Relaxed structures from a DFT study of these cases:
- the added Rh atom (originally bonded to 3 Rh) carrying 2 Cl and 1 CO on Rh(111) with an adatom
- the reaction RhCl2(CO)* + CO(g) → RhCl2(CO)2* at the added Rh atom (originally bonded to 3 Rh) on Rh(111) with an adatom
- the reaction RhCl2(CO)2* → RhCl2(CO)2(g) at the added Rh atom (originally bonded to 3 Rh) on Rh(111) with an adatom
- the reaction Rh* + 2 HCl(g) + 2 CO(g) → RhCl2(CO)2(g) + H2(g) at the added Rh atom (originally bonded to 3 Rh) on Rh(111) with an adatom
- the etch reaction Rh(s) + 2 HCl(g) + 2 CO(g) → RhCl2(CO)2(g) + H2(g) of bulk Rh (Fm-3m)
- the added Rh atom (originally bonded to 3 Rh) carrying 2 Cl and 2 CO on Rh(111) with an adatom

They can include metastable forms and reference structures, such as a clean host or a free molecule. Learned potentials proposed many of the starting structures, and made any amorphous part.

A slab (2 C, 2 Cl, 2 O and 76 Rh atoms, net moment 2.1 μB), relaxed in r2SCAN+rVV10 with the first 25 atoms held:
82
Lattice="13.3927 0 0 6.6964 11.5985 0 0 0 25" pbc="T T F"
Rh 1.339 0.773 6
Rh 4.018 0.773 6
Rh 6.696 0.773 6
Rh 9.375 0.773 6
Rh 12.053 0.773 6
Rh 2.678 3.093 6
Rh 5.357 3.093 6
Rh 8.036 3.093 6
Rh 10.714 3.093 6
Rh 13.393 3.093 6
Rh 4.018 5.413 6
Rh 6.696 5.413 6
Rh 9.375 5.413 6
Rh 12.053 5.413 6
Rh 14.732 5.413 6
Rh 5.357 7.732 6
Rh 8.036 7.732 6
Rh 10.714 7.732 6
Rh 13.393 7.732 6
Rh 16.071 7.732 6
Rh 6.696 10.052 6
Rh 9.375 10.052 6
Rh 12.053 10.052 6
Rh 14.732 10.052 6
Rh 17.411 10.052 6
Rh 2.679 1.534 8.118
Rh 5.364 1.545 8.127
Rh 13.386 1.546 8.126
Rh 8.043 1.561 8.136
Rh 10.707 1.561 8.136
Rh 4.026 3.868 8.123
Rh 14.723 3.869 8.123
Rh 8.026 6.16 8.113
Rh 10.723 6.159 8.113
Rh 16.071 6.177 8.128
Rh 6.698 8.49 8.128
Rh 9.374 8.504 8.125
Rh 12.051 8.491 8.128
Rh 14.735 8.496 8.129
Rh 17.408 8.496 8.129
Rh 13.395 10.823 8.123
Rh 16.071 10.83 8.123
Rh 18.748 10.823 8.123
Rh 6.729 3.878 8.169
Rh 9.375 3.883 8.159
Rh 12.02 3.877 8.169
Rh 5.37 6.183 8.166
Rh 13.379 6.183 8.166
Rh 8.036 10.793 8.158
Rh 10.713 10.793 8.158
Rh 9.375 6.956 10.128
Rh 13.422 9.298 10.248
Rh 18.721 9.298 10.248
Rh -0.001 0 10.257
Rh 2.678 0.001 10.26
Rh 5.357 0 10.256
Rh 1.349 2.304 10.254
Rh 4.009 2.304 10.254
Rh 6.678 2.289 10.269
Rh 9.375 2.281 10.273
Rh 12.073 2.288 10.269
Rh 2.679 4.621 10.259
Rh 5.318 4.619 10.273
Rh 13.432 4.62 10.273
Rh 6.653 6.96 10.301
Rh 12.097 6.961 10.302
Rh 14.751 6.955 10.264
Rh 17.392 6.955 10.265
Rh 8.016 9.274 10.31
Rh 10.733 9.274 10.309
Rh 16.072 9.274 10.252
Rh 14.73 11.591 10.252
Rh 17.412 11.591 10.252
Rh 7.983 4.606 10.452
Rh 10.768 4.605 10.452
C 7.93 4.55 12.4
C 10.826 4.555 12.4
Rh 9.376 5.939 12.392
Cl 7.578 7.894 12.388
Cl 11.168 7.89 12.388
O 7.406 4.051 13.321
O 11.351 4.06 13.322

A slab (2 C, 2 Cl, 2 O and 76 Rh atoms, net moment 2.1 μB), relaxed in r2SCAN+rVV10 with the first 25 atoms held:
82
Lattice="13.3927 0 0 6.6964 11.5985 0 0 0 25" pbc="T T F"
Rh 1.339 0.773 6
Rh 4.018 0.773 6
Rh 6.696 0.773 6
Rh 9.375 0.773 6
Rh 12.053 0.773 6
Rh 2.678 3.093 6
Rh 5.357 3.093 6
Rh 8.036 3.093 6
Rh 10.714 3.093 6
Rh 13.393 3.093 6
Rh 4.018 5.413 6
Rh 6.696 5.413 6
Rh 9.375 5.413 6
Rh 12.053 5.413 6
Rh 14.732 5.413 6
Rh 5.357 7.732 6
Rh 8.036 7.732 6
Rh 10.714 7.732 6
Rh 13.393 7.732 6
Rh 16.071 7.732 6
Rh 6.696 10.052 6
Rh 9.375 10.052 6
Rh 12.053 10.052 6
Rh 14.732 10.052 6
Rh 17.411 10.052 6
Rh 2.678 1.534 8.118
Rh 5.365 1.546 8.127
Rh 13.385 1.546 8.127
Rh 8.043 1.561 8.136
Rh 10.707 1.562 8.136
Rh 4.026 3.868 8.123
Rh 14.724 3.868 8.123
Rh 8.027 6.16 8.113
Rh 10.723 6.16 8.113
Rh 16.071 6.177 8.128
Rh 6.698 8.49 8.128
Rh 9.375 8.504 8.126
Rh 12.052 8.49 8.128
Rh 14.735 8.496 8.13
Rh 17.408 8.496 8.129
Rh 13.395 10.823 8.123
Rh 16.071 10.829 8.123
Rh 18.747 10.823 8.123
Rh 6.73 3.878 8.17
Rh 9.375 3.883 8.16
Rh 12.021 3.878 8.17
Rh 5.37 6.183 8.166
Rh 13.38 6.183 8.166
Rh 8.036 10.793 8.158
Rh 10.714 10.793 8.158
Rh 9.374 6.955 10.128
Rh 13.421 9.298 10.248
Rh 18.722 9.298 10.248
Rh 0 0 10.256
Rh 2.678 0.001 10.26
Rh 5.358 0 10.256
Rh 1.348 2.304 10.254
Rh 4.009 2.304 10.254
Rh 6.678 2.289 10.27
Rh 9.375 2.281 10.274
Rh 12.072 2.289 10.269
Rh 2.678 4.62 10.26
Rh 5.317 4.62 10.273
Rh 13.433 4.62 10.273
Rh 6.654 6.96 10.301
Rh 12.097 6.96 10.302
Rh 14.751 6.955 10.266
Rh 17.392 6.955 10.266
Rh 8.017 9.275 10.31
Rh 10.733 9.274 10.309
Rh 16.072 9.274 10.253
Rh 14.73 11.591 10.253
Rh 17.412 11.592 10.252
Rh 7.982 4.605 10.454
Rh 10.768 4.606 10.453
C 7.925 4.553 12.4
C 10.821 4.552 12.401
Rh 9.374 5.939 12.393
Cl 7.579 7.891 12.387
Cl 11.17 7.893 12.387
O 7.399 4.059 13.323
O 11.347 4.056 13.323

A slab (2 C, 2 Cl, 2 O and 76 Rh atoms, net moment 1.4 μB), relaxed in r2SCAN+rVV10 with the first 25 atoms held:
82
Lattice="13.3927 0 0 6.6964 11.5985 0 0 0 25" pbc="T T F"
Rh 1.339 0.773 6
Rh 4.018 0.773 6
Rh 6.696 0.773 6
Rh 9.375 0.773 6
Rh 12.053 0.773 6
Rh 2.678 3.093 6
Rh 5.357 3.093 6
Rh 8.036 3.093 6
Rh 10.714 3.093 6
Rh 13.393 3.093 6
Rh 4.018 5.413 6
Rh 6.696 5.413 6
Rh 9.375 5.413 6
Rh 12.053 5.413 6
Rh 14.732 5.413 6
Rh 5.357 7.732 6
Rh 8.036 7.732 6
Rh 10.714 7.732 6
Rh 13.393 7.732 6
Rh 16.071 7.732 6
Rh 6.696 10.052 6
Rh 9.375 10.052 6
Rh 12.053 10.052 6
Rh 14.732 10.052 6
Rh 17.411 10.052 6
Rh 2.685 1.542 8.128
Rh 10.709 1.55 8.134
Rh 13.391 1.542 8.116
Rh 5.365 1.554 8.132
Rh 8.036 1.554 8.13
Rh 4.04 3.871 8.134
Rh 12.044 3.872 8.126
Rh 14.735 3.869 8.116
Rh 5.358 6.178 8.106
Rh 8.065 6.169 8.12
Rh 13.387 6.188 8.134
Rh 16.085 6.196 8.13
Rh 6.704 8.509 8.107
Rh 12.047 8.502 8.13
Rh 14.738 8.508 8.131
Rh 8.043 10.804 8.134
Rh 10.712 10.814 8.132
Rh 13.393 10.825 8.135
Rh 16.072 10.819 8.131
Rh 18.748 10.808 8.13
Rh 6.708 3.881 8.167
Rh 9.35 3.881 8.152
Rh 10.689 6.2 8.152
Rh 9.368 8.488 8.167
Rh 17.424 8.498 8.189
Rh 6.681 6.968 10.131
Rh 13.398 0.036 10.243
Rh 1.341 2.319 10.247
Rh 16.043 4.617 10.243
Rh 2.686 0.012 10.257
Rh 5.357 0 10.258
Rh 10.719 0.002 10.256
Rh 4.01 2.308 10.257
Rh 6.69 2.287 10.266
Rh 9.387 2.298 10.266
Rh 12.062 2.318 10.252
Rh 5.349 4.636 10.303
Rh 10.749 4.62 10.266
Rh 13.398 4.633 10.252
Rh 4.023 6.94 10.316
Rh 12.078 6.96 10.266
Rh 14.733 6.954 10.255
Rh 5.377 9.284 10.317
Rh 8.035 9.288 10.303
Rh 10.74 9.3 10.266
Rh 13.401 9.277 10.257
Rh 16.062 9.284 10.271
Rh 14.738 11.593 10.257
Rh 8.057 4.602 10.465
Rh 9.418 6.96 10.465
C 8.025 4.527 12.409
Cl 4.952 5.854 12.429
Rh 7.533 6.476 12.409
C 9.466 7.026 12.408
Cl 6.78 9.018 12.43
O 8.173 3.828 13.337
O 10.144 7.248 13.338

A molecule (2 C, 2 Cl, 2 O and 1 Rh atoms, net moment 1 μB), relaxed in r2SCAN+rVV10:
7
pbc="F F F"
Rh 0 -0.001 0.001
Cl 1.087 -1.523 -1.275
Cl -1.088 1.521 1.276
C -1.653 -0.413 -0.917
O -2.617 -0.652 -1.453
C 1.653 0.413 0.917
O 2.617 0.655 1.451
